Relaxed structures from a DFT study of interstitial S at the basal ⟨a⟩ edge dislocation in Ru (P63/mmc)

They can include metastable forms and reference structures, such as a clean host or a free molecule. Learned potentials proposed many of the starting structures, and made any amorphous part.

The defect in the dipole's cell (Ru744S), relaxed in PBEsol with the first 500 atoms held:
745
Lattice="41.8698 0 0 0.0729 25.5336 2.3305 0 0 9.3219" pbc="T T T"
Ru 9.901 5.577 0.554
Ru 4.471 1.298 0.74
Ru 15.733 1.311 0.733
Ru 7.262 1.406 0.698
Ru 10.095 1.443 0.69
Ru 12.938 1.419 0.696
Ru 4.173 5.471 0.749
Ru 16.022 5.474 0.738
Ru 7.103 5.578 0.681
Ru 13.245 5.621 0.669
Ru 37.989 0.869 0.803
Ru 21.319 1.009 0.784
Ru 40.768 1.008 0.784
Ru 1.676 1.15 0.764
Ru 18.534 1.159 0.763
Ru 29.698 4.915 0.788
Ru 32.416 4.92 0.789
Ru 26.981 4.971 0.786
Ru 35.134 4.976 0.785
Ru 24.264 5.072 0.781
Ru 37.849 5.077 0.781
Ru 21.541 5.201 0.775
Ru 40.57 5.202 0.775
Ru 1.43 5.335 0.768
Ru 18.815 5.339 0.767
Ru 8.628 3.496 1.405
Ru 11.547 3.532 1.365
Ru 0.19 3.17 1.537
Ru 20.036 3.173 1.536
Ru 2.963 3.311 1.514
Ru 17.249 3.324 1.504
Ru 5.788 3.47 1.456
Ru 14.428 3.473 1.461
Ru 31.063 7.032 1.546
Ru 25.691 7.139 1.548
Ru 28.376 7.061 1.546
Ru 33.751 7.065 1.547
Ru 36.436 7.144 1.549
Ru 38.963 11.541 1.546
Ru 36.548 2.911 1.566
Ru 22.799 3.031 1.552
Ru 39.3 3.033 1.553
Ru 23.013 7.254 1.551
Ru 39.115 7.257 1.551
Ru 20.35 7.39 1.56
Ru 41.782 7.389 1.557
Ru 2.553 7.53 1.575
Ru 17.712 7.539 1.58
Ru 5.15 7.698 1.622
Ru 15.136 7.723 1.636
Ru 20.576 11.691 1.563
Ru 41.578 11.687 1.561
Ru 2.316 11.837 1.58
Ru 17.971 11.848 1.583
Ru 4.92 11.984 1.602
Ru 15.368 11.998 1.605
Ru 7.533 12.089 1.621
Ru 10.146 12.115 1.636
Ru 12.755 12.094 1.623
Ru 41.43 16 1.55
Ru 2.19 16.139 1.56
Ru 18.112 16.15 1.561
Ru 4.835 16.262 1.568
Ru 7.493 16.35 1.574
Ru 15.468 16.273 1.569
Ru 10.153 16.38 1.577
Ru 12.812 16.356 1.575
Ru 7.663 7.888 1.708
Ru 12.62 7.874 1.74
Ru 10.159 7.818 1.769
Ru 11.422 5.6 2.842
Ru 8.68 5.588 2.918
Ru 8.665 1.425 3.028
Ru 11.523 1.447 3.008
Ru 14.332 1.374 3.049
Ru 5.598 5.536 3.048
Ru 39.378 0.937 3.123
Ru 0.287 1.079 3.105
Ru 19.927 1.083 3.104
Ru 3.072 1.224 3.084
Ru 17.135 1.235 3.081
Ru 5.876 1.366 3.051
Ru 28.34 4.937 3.118
Ru 31.057 4.91 3.119
Ru 33.775 4.941 3.117
Ru 25.622 5.018 3.114
Ru 36.492 5.023 3.114
Ru 22.904 5.135 3.109
Ru 39.209 5.138 3.109
Ru 0.062 5.268 3.103
Ru 20.179 5.269 3.102
Ru 2.804 5.402 3.094
Ru 17.424 5.408 3.087
Ru 14.637 5.551 3.055
Ru 33.728 9.185 3.083
Ru 25.753 9.265 3.088
Ru 36.386 9.271 3.089
Ru 23.11 9.389 3.096
Ru 39.031 9.393 3.096
Ru 20.483 9.535 3.108
Ru 41.662 9.532 3.106
Ru 2.405 9.682 3.123
Ru 17.877 9.694 3.126
Ru 38.906 13.695 3.076
Ru 20.646 13.848 3.094
Ru 41.514 13.845 3.095
Ru 2.259 13.991 3.11
Ru 18.035 14.002 3.112
Ru 4.883 14.128 3.126
Ru 15.413 14.139 3.127
Ru 7.516 14.218 3.138
Ru 12.781 14.225 3.141
Ru 10.149 14.255 3.145
Ru 41.309 18.143 3.099
Ru 2.106 18.274 3.105
Ru 18.208 18.285 3.106
Ru 4.784 18.389 3.108
Ru 15.529 18.399 3.109
Ru 7.47 18.469 3.11
Ru 10.157 18.503 3.111
Ru 12.845 18.476 3.11
Ru 41.029 22.362 3.119
Ru 1.918 22.499 3.104
Ru 18.419 22.509 3.104
Ru 4.67 22.621 3.091
Ru 15.664 22.633 3.09
Ru 7.418 22.709 3.08
Ru 10.166 22.745 3.076
Ru 12.916 22.717 3.08
Ru 4.992 9.849 3.151
Ru 15.295 9.866 3.158
Ru 7.577 9.971 3.202
Ru 10.145 9.992 3.228
Ru 12.716 9.982 3.209
Ru 10.095 3.496 3.707
Ru 12.965 3.523 3.729
Ru 4.374 3.387 3.818
Ru 15.847 3.402 3.819
Ru 7.219 3.535 3.766
Ru 6.004 24.78 3.836
Ru 14.339 24.794 3.835
Ru 8.776 24.852 3.818
Ru 11.563 24.857 3.816
Ru 37.924 2.969 3.89
Ru 21.42 3.101 3.875
Ru 40.679 3.101 3.876
Ru 1.574 3.241 3.858
Ru 18.645 3.248 3.851
Ru 29.719 7.038 3.877
Ru 32.407 7.041 3.877
Ru 27.032 7.095 3.877
Ru 35.094 7.098 3.878
Ru 24.351 7.192 3.88
Ru 37.776 7.198 3.88
Ru 21.679 7.32 3.885
Ru 40.451 7.322 3.884
Ru 1.236 7.458 3.894
Ru 19.028 7.463 3.896
Ru 3.858 7.61 3.922
Ru 16.419 7.627 3.931
Ru 37.652 11.47 3.869
Ru 21.881 11.614 3.884
Ru 40.271 11.614 3.884
Ru 1.012 11.762 3.901
Ru 19.273 11.769 3.903
Ru 3.618 11.914 3.922
Ru 16.671 11.926 3.925
Ru 6.225 12.043 3.942
Ru 14.065 12.057 3.946
Ru 40.121 15.926 3.873
Ru 0.873 16.07 3.886
Ru 19.427 16.079 3.886
Ru 3.511 16.205 3.895
Ru 16.792 16.215 3.895
Ru 6.163 16.311 3.901
Ru 14.141 16.321 3.902
Ru 8.823 16.374 3.906
Ru 11.482 16.376 3.906
Ru 0.649 20.329 3.881
Ru 3.369 20.455 3.876
Ru 16.955 20.466 3.876
Ru 6.086 20.557 3.871
Ru 8.803 20.618 3.868
Ru 11.521 20.618 3.868
Ru 14.239 20.567 3.871
Ru 39.541 24.381 3.892
Ru 0.451 24.524 3.873
Ru 19.899 24.53 3.872
Ru 3.228 24.663 3.855
Ru 17.116 24.674 3.852
Ru 6.408 7.809 3.983
Ru 13.884 7.835 4.021
Ru 8.841 12.116 3.961
Ru 11.449 12.112 3.962
Ru 8.9 7.882 4.086
Ru 11.399 7.853 4.086
Ru 10.269 5.571 5.209
Ru 13.051 5.58 5.301
Ru 21.319 1.009 5.445
Ru 40.768 1.008 5.445
Ru 1.677 1.151 5.426
Ru 18.533 1.158 5.423
Ru 4.471 1.296 5.399
Ru 15.732 1.314 5.398
Ru 7.263 1.408 5.362
Ru 10.099 1.441 5.35
Ru 12.938 1.415 5.354
Ru 29.699 4.918 5.45
Ru 32.417 4.917 5.449
Ru 26.981 4.971 5.446
Ru 35.133 4.976 5.447
Ru 24.264 5.072 5.442
Ru 37.85 5.078 5.442
Ru 21.542 5.2 5.436
Ru 40.57 5.203 5.437
Ru 1.424 5.335 5.429
Ru 18.805 5.34 5.428
Ru 4.2 5.466 5.408
Ru 16.055 5.485 5.403
Ru 6.974 5.611 5.356
Ru 27.08 9.217 5.416
Ru 32.398 9.161 5.412
Ru 35.058 9.222 5.416
Ru 24.429 9.324 5.422
Ru 37.711 9.328 5.423
Ru 21.794 9.461 5.431
Ru 40.349 9.462 5.431
Ru 1.101 9.605 5.444
Ru 19.177 9.613 5.447
Ru 40.21 13.77 5.416
Ru 0.951 13.918 5.433
Ru 19.341 13.926 5.434
Ru 3.57 14.062 5.449
Ru 0.77 18.21 5.434
Ru 3.444 18.335 5.437
Ru 16.87 18.346 5.438
Ru 6.126 18.435 5.439
Ru 14.188 18.442 5.44
Ru 8.813 18.493 5.441
Ru 11.502 18.498 5.441
Ru 0.54 22.431 5.442
Ru 3.295 22.563 5.428
Ru 17.041 22.574 5.428
Ru 6.044 22.671 5.416
Ru 8.793 22.734 5.408
Ru 11.54 22.739 5.406
Ru 14.29 22.681 5.415
Ru 37.99 0.869 5.463
Ru 3.703 9.761 5.466
Ru 16.585 9.782 5.469
Ru 6.28 9.925 5.505
Ru 14.003 9.938 5.516
Ru 16.725 14.076 5.45
Ru 6.198 14.183 5.463
Ru 8.833 14.246 5.474
Ru 14.098 14.19 5.466
Ru 11.465 14.251 5.474
Ru 8.864 9.995 5.552
Ru 11.425 9.997 5.553
Ru 8.654 3.524 6.037
Ru 5.778 3.46 6.131
Ru 11.563 3.492 6.06
Ru 14.411 3.491 6.104
Ru 10.173 24.868 6.145
Ru 36.549 2.911 6.227
Ru 22.8 3.03 6.213
Ru 39.301 3.033 6.214
Ru 0.189 3.17 6.199
Ru 20.034 3.174 6.195
Ru 2.968 3.313 6.171
Ru 17.253 3.323 6.17
Ru 31.063 7.032 6.207
Ru 25.691 7.139 6.209
Ru 28.375 7.061 6.207
Ru 33.75 7.065 6.208
Ru 36.436 7.144 6.209
Ru 23.013 7.254 6.212
Ru 39.115 7.258 6.212
Ru 20.35 7.39 6.219
Ru 41.782 7.389 6.219
Ru 2.556 7.528 6.234
Ru 17.717 7.541 6.242
Ru 38.963 11.541 6.207
Ru 20.576 11.691 6.224
Ru 41.578 11.687 6.222
Ru 2.316 11.837 6.241
Ru 17.971 11.849 6.244
Ru 41.43 15.999 6.211
Ru 2.19 16.139 6.221
Ru 18.112 16.15 6.222
Ru 4.835 16.262 6.229
Ru 7.493 16.349 6.235
Ru 15.468 16.273 6.23
Ru 10.152 16.38 6.238
Ru 12.812 16.356 6.235
Ru 41.158 20.264 6.215
Ru 2.01 20.394 6.209
Ru 18.316 20.404 6.209
Ru 4.727 20.509 6.204
Ru 15.597 20.52 6.204
Ru 7.445 20.594 6.2
Ru 10.162 20.626 6.198
Ru 12.879 20.6 6.2
Ru 40.931 24.453 6.213
Ru 1.84 24.595 6.194
Ru 18.507 24.604 6.193
Ru 4.617 24.726 6.174
Ru 15.727 24.736 6.174
Ru 7.388 24.823 6.159
Ru 12.949 24.831 6.153
Ru 5.148 7.696 6.282
Ru 15.139 7.734 6.302
Ru 4.92 11.984 6.263
Ru 15.369 11.998 6.266
Ru 7.533 12.088 6.28
Ru 10.145 12.115 6.297
Ru 12.755 12.094 6.286
Ru 10.139 7.82 6.431
Ru 7.669 7.877 6.381
Ru 12.633 7.89 6.387
Ru 8.727 5.606 7.514
Ru 11.46 5.591 7.553
Ru 3.073 1.223 7.745
Ru 17.135 1.237 7.741
Ru 5.872 1.363 7.715
Ru 8.673 1.441 7.674
Ru 11.529 1.432 7.689
Ru 14.325 1.382 7.705
Ru 5.578 5.539 7.727
Ru 14.614 5.551 7.693
Ru 33.728 9.184 7.744
Ru 25.753 9.266 7.749
Ru 38.906 13.695 7.737
Ru 7.418 22.709 7.742
Ru 10.167 22.744 7.737
Ru 12.915 22.716 7.74
Ru 39.378 0.937 7.785
Ru 0.286 1.079 7.766
Ru 19.926 1.083 7.765
Ru 28.34 4.937 7.779
Ru 31.057 4.91 7.78
Ru 33.775 4.941 7.779
Ru 25.622 5.018 7.775
Ru 36.492 5.023 7.775
Ru 22.904 5.135 7.77
Ru 39.209 5.138 7.77
Ru 0.06 5.268 7.764
Ru 20.178 5.269 7.763
Ru 2.807 5.401 7.752
Ru 17.427 5.41 7.752
Ru 36.386 9.271 7.75
Ru 23.109 9.389 7.757
Ru 39.031 9.393 7.757
Ru 20.483 9.535 7.768
Ru 41.662 9.532 7.768
Ru 2.405 9.682 7.783
Ru 17.878 9.694 7.788
Ru 4.992 9.846 7.812
Ru 15.296 9.871 7.82
Ru 20.646 13.849 7.755
Ru 41.515 13.844 7.756
Ru 2.259 13.991 7.771
Ru 18.035 14.002 7.772
Ru 4.883 14.127 7.786
Ru 15.413 14.14 7.789
Ru 7.516 14.219 7.8
Ru 12.781 14.225 7.801
Ru 10.149 14.255 7.806
Ru 41.309 18.143 7.761
Ru 2.105 18.275 7.767
Ru 18.207 18.285 7.767
Ru 4.785 18.389 7.769
Ru 15.53 18.399 7.77
Ru 7.469 18.47 7.771
Ru 10.158 18.503 7.772
Ru 12.845 18.476 7.771
Ru 41.028 22.362 7.781
Ru 1.919 22.499 7.765
Ru 18.419 22.508 7.765
Ru 4.671 22.622 7.751
Ru 15.664 22.633 7.752
Ru 7.572 9.978 7.861
Ru 10.147 9.992 7.889
Ru 12.711 9.979 7.872
Ru 7.233 3.523 8.403
Ru 10.09 3.501 8.373
Ru 12.978 3.547 8.415
Ru 21.419 3.101 8.536
Ru 40.678 3.101 8.538
Ru 1.576 3.241 8.517
Ru 18.647 3.249 8.515
Ru 4.365 3.387 8.488
Ru 15.836 3.402 8.469
Ru 29.719 7.039 8.538
Ru 32.407 7.04 8.538
Ru 27.032 7.094 8.539
Ru 35.094 7.1 8.539
Ru 24.351 7.193 8.541
Ru 37.776 7.197 8.541
Ru 21.679 7.32 8.545
Ru 40.451 7.322 8.545
Ru 37.652 11.469 8.53
Ru 21.881 11.613 8.545
Ru 40.271 11.614 8.545
Ru 40.12 15.926 8.534
Ru 0.873 16.071 8.547
Ru 19.428 16.078 8.547
Ru 0.649 20.33 8.542
Ru 3.37 20.455 8.537
Ru 16.956 20.466 8.537
Ru 6.086 20.557 8.532
Ru 8.803 20.615 8.529
Ru 11.521 20.622 8.529
Ru 14.238 20.566 8.532
Ru 0.45 24.524 8.534
Ru 19.899 24.531 8.533
Ru 3.229 24.663 8.515
Ru 17.116 24.675 8.513
Ru 6.003 24.781 8.498
Ru 8.778 24.85 8.479
Ru 14.338 24.793 8.495
Ru 11.565 24.858 8.479
Ru 37.923 2.969 8.551
Ru 1.237 7.458 8.554
Ru 19.03 7.463 8.559
Ru 3.858 7.607 8.583
Ru 16.42 7.631 8.595
Ru 1.012 11.762 8.562
Ru 19.273 11.769 8.564
Ru 3.618 11.912 8.583
Ru 16.671 11.928 8.587
Ru 6.224 12.047 8.604
Ru 8.841 12.112 8.62
Ru 11.449 12.118 8.625
Ru 14.064 12.053 8.607
Ru 3.511 16.204 8.556
Ru 16.792 16.216 8.557
Ru 6.163 16.312 8.562
Ru 14.141 16.32 8.564
Ru 8.823 16.373 8.567
Ru 11.483 16.377 8.567
Ru 39.541 24.382 8.554
Ru 6.411 7.811 8.66
Ru 13.888 7.837 8.66
Ru 8.905 7.877 8.739
Ru 11.405 7.865 8.753
Ru 27.08 9.218 10.076
Ru 32.398 9.162 10.073
Ru 35.058 9.221 10.077
Ru 24.429 9.323 10.083
Ru 37.71 9.328 10.084
Ru 21.794 9.461 10.093
Ru 40.349 9.461 10.092
Ru 1.102 9.605 10.105
Ru 19.177 9.613 10.107
Ru 3.701 9.763 10.126
Ru 16.581 9.779 10.133
Ru 40.21 13.77 10.077
Ru 0.951 13.918 10.094
Ru 19.341 13.926 10.095
Ru 3.57 14.063 10.11
Ru 16.725 14.075 10.112
Ru 6.198 14.181 10.124
Ru 8.833 14.248 10.134
Ru 11.465 14.249 10.136
Ru 14.098 14.192 10.126
Ru 0.77 18.21 10.094
Ru 3.444 18.335 10.098
Ru 16.87 18.346 10.099
Ru 6.126 18.434 10.101
Ru 14.188 18.444 10.101
Ru 8.813 18.495 10.102
Ru 11.502 18.497 10.102
Ru 0.54 22.431 10.102
Ru 3.295 22.563 10.089
Ru 17.041 22.575 10.089
Ru 6.044 22.671 10.077
Ru 8.793 22.735 10.068
Ru 11.541 22.739 10.069
Ru 14.289 22.68 10.076
Ru 6.283 9.923 10.167
Ru 14.004 9.938 10.177
Ru 8.863 10.001 10.21
Ru 11.424 9.991 10.218
Ru 4.617 24.724 10.837
Ru 15.725 24.739 10.833
Ru 7.392 24.823 10.816
Ru 12.953 24.833 10.817
Ru 10.167 24.869 10.807
Ru 41.159 20.264 10.876
Ru 2.01 20.394 10.87
Ru 18.316 20.404 10.87
Ru 4.728 20.509 10.865
Ru 15.597 20.52 10.865
Ru 7.445 20.593 10.861
Ru 10.162 20.626 10.859
Ru 12.88 20.6 10.861
Ru 40.932 24.453 10.874
Ru 1.84 24.595 10.855
Ru 18.506 24.604 10.854
Ru 29.673 0.633 0.799
Ru 26.893 0.72 0.786
Ru 32.447 0.675 0.801
Ru 35.233 0.773 0.801
Ru 24.1 0.869 0.79
Ru 28.433 11.296 1.538
Ru 31.071 11.265 1.535
Ru 33.71 11.313 1.536
Ru 25.8 11.391 1.543
Ru 36.339 11.415 1.54
Ru 28.472 15.528 1.51
Ru 31.055 15.498 1.503
Ru 33.633 15.567 1.532
Ru 25.896 15.653 1.54
Ru 36.213 15.714 1.54
Ru 23.326 15.842 1.547
Ru 38.81 15.854 1.545
Ru 28.312 2.802 1.564
Ru 31.051 2.776 1.567
Ru 33.798 2.828 1.562
Ru 25.565 2.9 1.554
Ru 23.182 11.534 1.552
Ru 20.727 16.002 1.556
Ru 28.57 17.649 2.989
Ru 30.988 17.603 3.002
Ru 33.498 17.726 3.041
Ru 31.058 0.631 3.132
Ru 28.284 0.659 3.126
Ru 33.846 0.726 3.134
Ru 25.493 0.8 3.123
Ru 36.62 0.824 3.13
Ru 22.707 0.942 3.116
Ru 31.068 9.148 3.088
Ru 28.407 9.174 3.089
Ru 28.45 13.423 3.072
Ru 31.067 13.396 3.07
Ru 33.685 13.446 3.071
Ru 25.842 13.534 3.077
Ru 36.293 13.564 3.076
Ru 23.245 13.686 3.084
Ru 26.047 17.836 3.062
Ru 36.052 17.874 3.083
Ru 23.478 17.996 3.089
Ru 38.666 18.001 3.096
Ru 20.854 18.147 3.099
Ru 26.694 22.069 3.118
Ru 35.539 22.115 3.139
Ru 23.928 22.23 3.124
Ru 38.3 22.233 3.124
Ru 21.161 22.372 3.11
Ru 32.758 22.029 3.157
Ru 29.739 21.882 3.262
Ru 29.766 15.508 3.841
Ru 32.35 15.516 3.848
Ru 26.94 2.842 3.891
Ru 29.682 2.772 3.897
Ru 32.423 2.793 3.896
Ru 35.178 2.871 3.894
Ru 24.181 2.965 3.883
Ru 27.116 11.332 3.867
Ru 29.751 11.27 3.863
Ru 32.39 11.278 3.862
Ru 35.025 11.358 3.868
Ru 24.491 11.46 3.876
Ru 27.19 15.594 3.852
Ru 34.918 15.645 3.866
Ru 24.621 15.758 3.874
Ru 37.508 15.782 3.873
Ru 22.032 15.923 3.881
Ru 27.766 19.881 3.872
Ru 34.383 19.965 3.924
Ru 25.082 20.058 3.903
Ru 37.123 20.073 3.899
Ru 22.36 20.202 3.883
Ru 39.819 20.192 3.89
Ru 19.663 20.338 3.882
Ru 31.178 24.041 3.903
Ru 28.289 24.082 3.886
Ru 25.469 24.244 3.884
Ru 34.005 24.165 3.901
Ru 36.786 24.262 3.899
Ru 22.672 24.387 3.881
Ru 31.674 19.86 3.956
Ru 29.781 17.584 5.333
Ru 32.241 17.642 5.346
Ru 29.737 9.15 5.418
Ru 29.76 13.384 5.398
Ru 32.38 13.407 5.399
Ru 27.144 13.464 5.398
Ru 34.99 13.5 5.403
Ru 24.542 13.604 5.41
Ru 37.596 13.629 5.409
Ru 21.944 13.767 5.42
Ru 27.316 17.711 5.368
Ru 34.772 17.792 5.397
Ru 24.768 17.907 5.407
Ru 37.355 17.939 5.422
Ru 22.168 18.075 5.425
Ru 39.986 18.067 5.429
Ru 19.53 18.216 5.433
Ru 28.029 22.022 5.439
Ru 22.533 22.298 5.445
Ru 39.671 22.297 5.45
Ru 19.788 22.442 5.438
Ru 29.665 0.618 5.453
Ru 26.904 0.723 5.468
Ru 32.442 0.674 5.474
Ru 35.231 0.772 5.463
Ru 24.1 0.871 5.45
Ru 31.424 21.983 5.48
Ru 34.141 22.068 5.48
Ru 25.329 22.158 5.464
Ru 36.932 22.171 5.463
Ru 29.691 20.145 5.599
Ru 28.317 2.799 6.224
Ru 31.047 2.775 6.226
Ru 33.798 2.827 6.225
Ru 25.564 2.899 6.218
Ru 28.433 11.294 6.195
Ru 31.071 11.266 6.193
Ru 33.709 11.31 6.196
Ru 25.801 11.391 6.201
Ru 36.339 11.415 6.201
Ru 23.182 11.534 6.212
Ru 28.478 15.523 6.163
Ru 31.06 15.486 6.159
Ru 33.635 15.574 6.19
Ru 25.906 15.668 6.193
Ru 36.211 15.716 6.2
Ru 23.327 15.843 6.208
Ru 38.81 15.853 6.205
Ru 20.728 16.001 6.216
Ru 26.444 19.968 6.238
Ru 35.739 20.022 6.241
Ru 23.737 20.131 6.221
Ru 38.474 20.131 6.224
Ru 21.012 20.27 6.214
Ru 29.729 23.986 6.208
Ru 32.62 24.12 6.247
Ru 26.861 24.174 6.234
Ru 35.4 24.213 6.229
Ru 24.066 24.318 6.211
Ru 38.177 24.325 6.224
Ru 21.281 24.462 6.207
Ru 33.066 19.885 6.287
Ru 31.069 9.149 7.748
Ru 28.406 9.175 7.75
Ru 28.449 13.413 7.731
Ru 31.07 13.383 7.729
Ru 33.687 13.446 7.73
Ru 25.838 13.527 7.732
Ru 36.294 13.562 7.736
Ru 23.243 13.686 7.745
Ru 31.027 17.535 7.666
Ru 28.527 17.558 7.684
Ru 33.499 17.715 7.724
Ru 26.046 17.821 7.72
Ru 36.058 17.867 7.742
Ru 23.471 17.992 7.748
S 29.757 19.553 7.709
Ru 31.051 0.631 7.789
Ru 28.296 0.658 7.786
Ru 33.844 0.722 7.795
Ru 25.499 0.792 7.786
Ru 36.617 0.824 7.791
Ru 22.71 0.941 7.777
Ru 38.666 18.002 7.756
Ru 20.854 18.148 7.76
Ru 29.718 21.9 7.791
Ru 32.769 22.003 7.815
Ru 26.7 22.062 7.801
Ru 35.541 22.121 7.8
Ru 23.922 22.231 7.777
Ru 38.302 22.233 7.786
Ru 21.16 22.372 7.773
Ru 26.942 2.842 8.549
Ru 24.184 2.963 8.543
Ru 27.116 11.331 8.529
Ru 29.751 11.266 8.525
Ru 32.391 11.278 8.525
Ru 35.026 11.357 8.528
Ru 24.49 11.458 8.536
Ru 29.769 15.469 8.5
Ru 32.352 15.504 8.512
Ru 27.178 15.556 8.518
Ru 34.924 15.639 8.527
Ru 24.615 15.753 8.534
Ru 37.51 15.782 8.534
Ru 22.03 15.922 8.542
Ru 25.052 20.053 8.548
Ru 22.364 20.201 8.543
Ru 19.66 20.339 8.543
Ru 31.148 24.019 8.549
Ru 25.466 24.236 8.548
Ru 22.676 24.389 8.54
Ru 29.683 2.776 8.558
Ru 32.421 2.793 8.555
Ru 35.177 2.87 8.553
Ru 34.419 19.955 8.585
Ru 37.12 20.072 8.559
Ru 39.823 20.192 8.551
Ru 28.325 24.018 8.569
Ru 34.007 24.154 8.567
Ru 36.784 24.264 8.559
Ru 27.747 19.878 8.675
Ru 31.725 19.859 8.723
Ru 29.751 17.583 10.011
Ru 32.261 17.604 10.024
Ru 27.281 17.669 10.037
Ru 29.737 9.152 10.081
Ru 29.758 13.383 10.063
Ru 32.377 13.399 10.064
Ru 27.143 13.456 10.067
Ru 34.989 13.499 10.064
Ru 24.54 13.601 10.069
Ru 37.596 13.629 10.07
Ru 21.943 13.766 10.082
Ru 34.77 17.789 10.062
Ru 24.76 17.909 10.067
Ru 37.358 17.936 10.082
Ru 22.165 18.075 10.088
Ru 39.986 18.068 10.091
Ru 19.53 18.216 10.094
Ru 34.156 22.056 10.138
Ru 25.307 22.151 10.108
Ru 36.921 22.173 10.122
Ru 22.548 22.299 10.109
Ru 39.672 22.297 10.111
Ru 19.786 22.443 10.097
Ru 28.264 21.921 10.217
Ru 31.276 21.965 10.184
Ru 26.434 19.967 10.902
Ru 35.762 20.015 10.903
Ru 23.736 20.132 10.883
Ru 38.467 20.133 10.884
Ru 21.01 20.273 10.874
Ru 29.742 24.011 10.915
Ru 26.9 24.13 10.868
Ru 32.593 24.096 10.887
Ru 35.4 24.209 10.893
Ru 24.068 24.315 10.876
Ru 38.173 24.325 10.885
Ru 21.284 24.461 10.866
Ru 32.941 19.937 10.96
Ru 30.164 19.842 11.088
